Relaxed structures: Fm-3m Au(100) on Amm2 KNbO3(100)

4 cells of Au(100) on 2 of KNbO3(100), with [01-1] along [010]; the film is strained by −1.9% and −2.3% in the plane and +3.3% along its normal. The learned potential PET-MAD placed the film on the substrate, for up to three pairs of terminations. DFT then relaxed up to 6 Å on each side of the interface, with the rest of the substrate held and the rest of the film rigid, and the same atoms of each slab alone.

The interface (Au24K10Nb10O30), relaxed in r2SCAN+rVV10:
74
Lattice="-4.0121 4.025 0 -4.038 -4.025 0 0 0 48" pbc="T T F"
K -3.964 0.061 7.147
O -5.939 2.098 7.244
Nb -2.054 -2.048 8.998
O -4.005 -1.91 9.119
O -5.933 0.022 9.123
O -1.949 0.147 9.139
O -3.867 2.069 9.139
Nb -2.005 2.011 9.411
K -8.046 0.001 11.206
K -4.016 0.008 11.233
O -5.977 -1.949 11.252
O -5.964 2.078 11.31
Nb -2.086 -2.08 13.253
O -3.967 -1.966 13.253
O -5.991 0.064 13.253
O -1.966 0.064 13.253
Nb -2.074 1.945 13.253
O -3.954 2.059 13.253
O -5.982 -1.951 15.235
O -1.957 -1.951 15.235
K -4.038 -0.013 15.235
K -0.013 -0.013 15.235
Nb -2.086 -2.08 17.218
O -3.967 -1.966 17.218
O -5.991 0.064 17.218
O -1.966 0.064 17.218
Nb -2.074 1.945 17.218
O -3.954 2.059 17.218
O -5.982 -1.951 19.201
O -1.957 -1.951 19.201
K -4.038 -0.013 19.201
K -0.013 -0.013 19.201
Nb -2.086 -2.08 21.183
O -3.967 -1.966 21.183
O -5.991 0.064 21.183
O -1.966 0.064 21.183
Nb -2.074 1.945 21.183
O -3.954 2.059 21.183
K -4.033 -4.021 23.206
O -5.98 -1.95 23.15
K -4.026 -0.001 23.238
O -5.973 2.068 23.195
Nb -2.02 -2.014 25.036
O -3.887 -1.952 25.301
O -1.908 0.025 25.315
O -5.975 0.142 25.305
O -3.99 2.115 25.32
Nb -2.038 1.98 25.429
K -3.984 -3.967 27.226
O -5.951 -1.934 27.201
Au -4.084 -1.854 30.116
Au -6.083 0.155 30.137
Au -2.07 0.151 30.121
Au -4.073 2.158 30.14
Au -4.091 -3.87 32.207
Au -6.094 -1.862 32.212
Au -2.075 -1.858 32.213
Au -4.075 0.15 32.221
Au -4.084 -1.862 34.319
Au -6.092 0.153 34.316
Au -2.064 0.151 34.319
Au -4.072 2.166 34.316
Au -4.091 -3.874 36.408
Au -6.097 -1.861 36.408
Au -2.072 -1.861 36.408
Au -4.078 0.151 36.408
Au -4.088 -1.866 38.545
Au -6.094 0.146 38.545
Au -2.069 0.146 38.545
Au -4.075 2.159 38.545
Au -4.094 -3.879 40.67
Au -6.1 -1.866 40.67
Au -2.075 -1.866 40.67
Au -4.081 0.146 40.67

The strained slab of Fm-3m Au(100) alone (Au24), relaxed in r2SCAN+rVV10:
24
Lattice="-4.0121 4.025 0 -4.038 -4.025 0 0 0 24" pbc="T T F"
Au -4.084 -1.861 6.805
Au -6.09 0.152 6.805
Au -2.065 0.152 6.805
Au -4.071 2.165 6.805
Au -4.09 -3.873 8.878
Au -6.096 -1.86 8.878
Au -2.071 -1.86 8.878
Au -4.077 0.152 8.878
Au -4.083 -1.859 10.975
Au -6.089 0.153 10.975
Au -2.064 0.153 10.975
Au -4.07 2.166 10.975
Au -4.089 -3.871 13.061
Au -6.095 -1.859 13.061
Au -2.07 -1.859 13.061
Au -4.076 0.154 13.061
Au -4.086 -1.864 15.198
Au -6.092 0.148 15.198
Au -2.067 0.148 15.198
Au -4.073 2.161 15.198
Au -4.092 -3.876 17.323
Au -6.098 -1.864 17.323
Au -2.073 -1.864 17.323
Au -4.079 0.149 17.323
